Relaxed structures: VFePt2

Films of VFePt2 were cut with (001) or (100) faces. Each has the bulk's composition, and bare surfaces. Indices refer to the conventional cell of the ordered crystal (Pmmn). The in-plane lattice was held at the bulk's, and all atoms relaxed.

VFePt2 (Pmmn), spin-polarized, relaxed in r2SCAN (doubtful):
{"group": "Pmmn", "origin": 2, "cell": {"a": 4.376, "b": 5.421, "c": 4.739}, "sites": [["Fe", "2b", 0.25, 0.75, 0.1675], ["Pt", "4e", 0.25, 0.0002, 0.6786], ["V", "2a", 0.25, 0.25, 0.1673]]}

The (001) surface of VFePt2 (Pmmn), 9.4 Å film, spin-polarized, relaxed in r2SCAN (doubtful):
16
Lattice="4.3761 0 0 0 5.4215 0 0 0 20.7029" pbc="T T F"
Pt 2.188 1.359 6.535
Pt 2.188 4.063 6.535
V 0 0 7.161
Fe 0 2.711 7.184
Fe 2.188 0 8.791
V 2.188 2.711 8.767
Pt 0 1.353 9.493
Pt 0 4.068 9.493
Pt 2.188 1.358 11.21
Pt 2.188 4.064 11.21
V 0 0 11.936
Fe 0 2.711 11.912
Fe 2.188 0 13.519
V 2.188 2.711 13.542
Pt 0 1.352 14.168
Pt 0 4.069 14.168

The (001) surface of VFePt2 (Pmmn), 9.4 Å film, spin-polarized, relaxed in PBEsol (doubtful):
16
Lattice="4.2961 0 0 0 5.3372 0 0 0 20.7029" pbc="T T F"
Pt 2.148 1.339 6.561
Pt 2.148 3.998 6.561
V 0 0 7.245
Fe 0 2.669 7.213
V 2.148 2.669 8.747
Fe 2.148 0 8.791
Pt 0 1.331 9.508
Pt 0 4.006 9.508
Pt 2.148 1.338 11.195
Pt 2.148 3.999 11.195
Fe 0 2.669 11.912
V 0 0 11.956
Fe 2.148 0 13.49
V 2.148 2.669 13.458
Pt 0 1.33 14.142
Pt 0 4.007 14.142

The (100) surface of VFePt2 (Pmmn), 8.6 Å film, spin-polarized, relaxed in r2SCAN (doubtful):
16
Lattice="5.4215 0 0 0 4.7395 0 0 0 19.445" pbc="T T F"
Pt 1.346 3.257 6.444
Pt 4.075 3.257 6.444
Fe 0 0.801 6.535
V 2.711 0.793 6.491
V 0 3.923 8.557
Fe 2.711 3.932 8.598
Pt 1.359 1.506 8.659
Pt 4.062 1.506 8.659
Fe 0 0.808 10.847
Pt 1.352 3.234 10.786
Pt 4.07 3.234 10.786
V 2.711 0.817 10.888
Fe 2.711 3.938 12.91
Pt 1.365 1.482 13.001
Pt 4.057 1.482 13.001
V 0 3.946 12.954
